Relaxed crystal structures

Cr4O(PO4)2 (P21/c), relaxed in r2SCAN+U:
{"group": "P2_1/c", "cell": {"a": 6.38, "b": 11.951, "c": 9.461, "beta": 105.73}, "sites": [["Cr", "4e", 0.0413, 0.1369, 0.3162], ["Cr", "4e", 0.2838, 0.1104, 0.7537], ["Cr", "4e", 0.311, 0.5997, 0.453], ["Cr", "4e", 0.4176, 0.6116, 0.1005], ["P", "4e", 0.2144, 0.1787, 0.0863], ["P", "4e", 0.2546, 0.6197, 0.8055], ["O", "4e", 0.0192, 0.1062, 0.1003], ["O", "4e", 0.0193, 0.6475, 0.7305], ["O", "4e", 0.1436, 0.2075, 0.5182], ["O", "4e", 0.2527, 0.5571, 0.2368], ["O", "4e", 0.275, 0.5151, 0.908], ["O", "4e", 0.3313, 0.2043, 0.2546], ["O", "4e", 0.3578, 0.1096, 0.0146], ["O", "4e", 0.3712, 0.7101, 0.9153], ["O", "4e", 0.3801, 0.6025, 0.6874]]}

BeCr2O4 (Pnma), relaxed in r2SCAN+U:
{"group": "Pnma", "cell": {"a": 9.821, "b": 5.668, "c": 4.559}, "sites": [["Be", "4c", 0.0927, 0.25, 0.4303], ["Cr", "4a", 0, 0, 0], ["Cr", "4c", 0.2689, 0.25, 0.9968], ["O", "4c", 0.0928, 0.25, 0.7751], ["O", "4c", 0.4392, 0.25, 0.2278], ["O", "8d", 0.1631, 0.0231, 0.2593]]}

HoCrTeO6 (P-31c), relaxed in r2SCAN+U:
{"group": "P-31c", "cell": {"a": 5.113, "c": 9.656}, "sites": [["Ho", "2b", 0, 0, 0], ["Cr", "2c", "1/3", "2/3", 0.25], ["Te", "2d", "2/3", "1/3", 0.25], ["O", "12i", 0.009, 0.3642, 0.6395]]}

CoGa2O4 (Fd-3m), relaxed in r2SCAN+U:
{"group": "Fd-3m", "origin": 2, "cell": {"a": 8.353}, "sites": [["Co", "8a", 0.125, 0.125, 0.125], ["Ga", "16d", 0.5, 0.5, 0.5], ["O", "32e", 0.2621, 0.2621, 0.2621]]}

CoCr2O4 (Fd-3m), relaxed in r2SCANh:
{"group": "Fd-3m", "origin": 2, "cell": {"a": 8.313}, "sites": [["Co", "8a", 0.125, 0.125, 0.125], ["Cr", "16d", 0.5, 0.5, 0.5], ["O", "32e", 0.2618, 0.2618, 0.2618]]}

GdCrTeO6 (P-31c), relaxed in r2SCAN+U:
{"group": "P-31c", "cell": {"a": 5.137, "c": 9.899}, "sites": [["Gd", "2b", 0, 0, 0], ["Cr", "2c", "1/3", "2/3", 0.25], ["Te", "2d", "2/3", "1/3", 0.25], ["O", "12i", 0.0089, 0.3684, 0.6418]]}

LiCrGe2O6 (C2/c), relaxed in r2SCAN+U:
{"group": "C2/c", "cell": {"a": 10.106, "b": 8.607, "c": 5.497, "beta": 111.09}, "sites": [["Li", "4e", 0, 0.2251, 0.25], ["Cr", "4e", 0, 0.5859, 0.25], ["Ge", "8f", 0.2092, 0.0953, 0.7497], ["O", "8f", 0.1039, 0.4094, 0.1415], ["O", "8f", 0.138, 0.0282, 0.4248], ["O", "8f", 0.1414, 0.2802, 0.7077]]}

BaCr2O4 (Pmmn), relaxed in r2SCAN+U:
{"group": "Pmmn", "origin": 2, "cell": {"a": 5.926, "b": 12.321, "c": 5.171}, "sites": [["Ba", "2a", 0.25, 0.25, 0.1323], ["Ba", "2b", 0.25, 0.75, 0.4437], ["Cr", "4c", 0, 0, 0], ["Cr", "4e", 0.25, 0.0052, 0.5022], ["O", "4e", 0.25, 0.086, 0.8311], ["O", "4e", 0.25, 0.5803, 0.1685], ["O", "8g", -0.0029, 0.0871, 0.3335]]}
